Relaxed surfaces of Sc3Bi2Se4Ca3 (P-3m1)

Miller indices refer to the conventional cell with roughly a = 4.1 Å, c = 20.0 Å. A slab's termination, or an adsorbate's site, needn't be the most stable one. Unless it was free, the lattice is the bulk crystal's, which may come from another functional.

A (01-14) slab (8 Bi, 12 Ca, 12 Sc and 16 Se atoms), relaxed in r2SCAN+rVV10:
48
Lattice="4.1289 0 0 0 24.8854 0 0 0 23.9029" pbc="T T F"
Bi 2.064 2.138 7.207
Bi 2.064 22.745 7.327
Se 2.064 10.334 7.461
Se 2.064 14.558 7.455
Se 2.064 6.148 7.63
Ca 0 12.44 7.579
Ca 0 16.649 7.639
Se 2.064 18.804 7.581
Sc 0 0.001 7.669
Ca 0 8.261 7.676
Sc 0 4.201 7.804
Sc 0 20.742 7.886
Sc 2.064 2.053 10.284
Sc 2.064 6.29 10.434
Ca 2.064 10.314 10.424
Ca 2.064 14.502 10.432
Se 0 12.405 10.461
Se 0 16.596 10.515
Ca 2.064 18.678 10.518
Se 0 20.803 10.541
Sc 2.064 22.738 10.459
Bi 0 24.831 10.527
Bi 0 4.167 10.636
Se 0 8.218 10.568
Bi 2.064 1.998 13.267
Se 2.064 22.833 13.335
Bi 2.064 6.22 13.375
Sc 0 8.313 13.444
Se 2.064 10.248 13.362
Ca 0 12.373 13.385
Se 2.064 14.455 13.388
Se 2.064 18.646 13.442
Ca 0 16.549 13.471
Ca 0 20.737 13.479
Sc 0 24.761 13.469
Sc 0 4.112 13.618
Sc 2.064 10.309 16.017
Sc 2.064 1.965 16.098
Sc 2.064 6.165 16.234
Ca 2.064 22.79 16.227
Se 0 0.017 16.273
Se 0 12.247 16.322
Ca 2.064 14.402 16.264
Ca 2.064 18.611 16.324
Se 0 16.493 16.448
Se 0 20.717 16.442
Bi 0 8.306 16.576
Bi 0 4.028 16.695

A (01-13) slab (16 Bi, 24 Ca, 24 Sc and 32 Se atoms), relaxed in r2SCAN+rVV10:
96
Lattice="8.2579 0 0 -2.0645 23.017 0 0 0 27.6747" pbc="T T F"
Ca 0 9.657 7.493
Se 2.05 11.385 7.654
Se 6.208 11.385 7.654
Ca 4.129 13.29 8.101
Ca 0 13.365 8.152
Se 2.076 15.44 8.401
Se 6.182 15.44 8.401
Bi 2.065 19.31 8.624
Bi 6.193 19.311 8.625
Sc -0.001 17.274 8.938
Sc 4.129 17.269 8.949
Bi 0 0.503 9.005
Bi 4.129 0.507 9.008
Sc 0.002 21.368 9.221
Sc 4.127 21.367 9.223
Sc 2.058 2.453 9.86
Sc 6.2 2.453 9.86
Se 0 4.41 9.906
Se 4.129 4.379 9.912
Se 0 8.52 10.117
Ca 2.107 6.429 10.262
Ca 6.151 6.429 10.262
Se 4.129 8.5 10.296
Ca 2.126 10.674 10.51
Ca 6.132 10.674 10.51
Se 4.129 12.784 10.948
Se 0 12.759 10.97
Ca 2.059 14.826 11.284
Ca 6.198 14.826 11.284
Se 0 16.948 11.568
Se 4.129 16.943 11.581
Sc 2.068 18.873 11.735
Sc 6.19 18.874 11.736
Bi 0 20.934 12.046
Bi 4.129 20.937 12.05
Sc 0.001 0.032 12.062
Sc 4.128 0.033 12.062
Bi 2.063 2.077 12.666
Bi 6.195 2.076 12.666
Sc 0 4.202 12.72
Sc 4.129 4.195 12.729
Se 2.057 6.099 13.099
Se 6.201 6.099 13.099
Ca 0 8.206 13.201
Ca 4.129 8.206 13.205
Se 2.056 10.258 13.473
Se 6.202 10.258 13.473
Ca 0 12.343 13.837
Ca 4.129 12.341 13.838
Se 2.073 14.425 14.201
Se 6.185 14.425 14.201
Ca 0 16.477 14.47
Ca 4.129 16.477 14.473
Se 2.072 18.585 14.576
Se 6.186 18.585 14.576
Sc 0 20.488 14.945
Sc 4.129 20.481 14.955
Bi 2.066 22.606 15.009
Bi 6.192 22.607 15.009
Sc 2.066 1.633 15.612
Sc 6.192 1.634 15.613
Bi 0 3.747 15.625
Bi 4.129 3.75 15.629
Sc 2.061 5.81 15.939
Sc 6.196 5.81 15.939
Se 0 7.74 16.093
Se 4.129 7.735 16.106
Ca 2.069 9.857 16.39
Ca 6.188 9.857 16.39
Se 0 11.9 16.727
Se 4.129 11.924 16.705
Ca 2.003 14.009 17.164
Ca 6.255 14.009 17.165
Se 0 16.184 17.379
Ca 2.022 18.254 17.412
Ca 6.236 18.254 17.413
Se 4.129 16.163 17.558
Se 0 20.305 17.762
Se 4.129 20.274 17.768
Sc 2.071 22.23 17.815
Sc 6.187 22.23 17.815
Sc 0.002 3.316 18.452
Sc 4.127 3.316 18.453
Bi 2.064 1.16 18.666
Bi 6.194 1.163 18.67
Sc 0 7.414 18.726
Sc 4.129 7.409 18.737
Bi 6.194 5.372 19.049
Bi 2.064 5.373 19.05
Se 2.053 9.243 19.274
Se 6.204 9.243 19.274
Ca 4.129 11.318 19.522
Ca 0 11.393 19.573
Se 2.079 13.298 20.021
Se 6.179 13.298 20.021
Ca 4.129 15.027 20.181
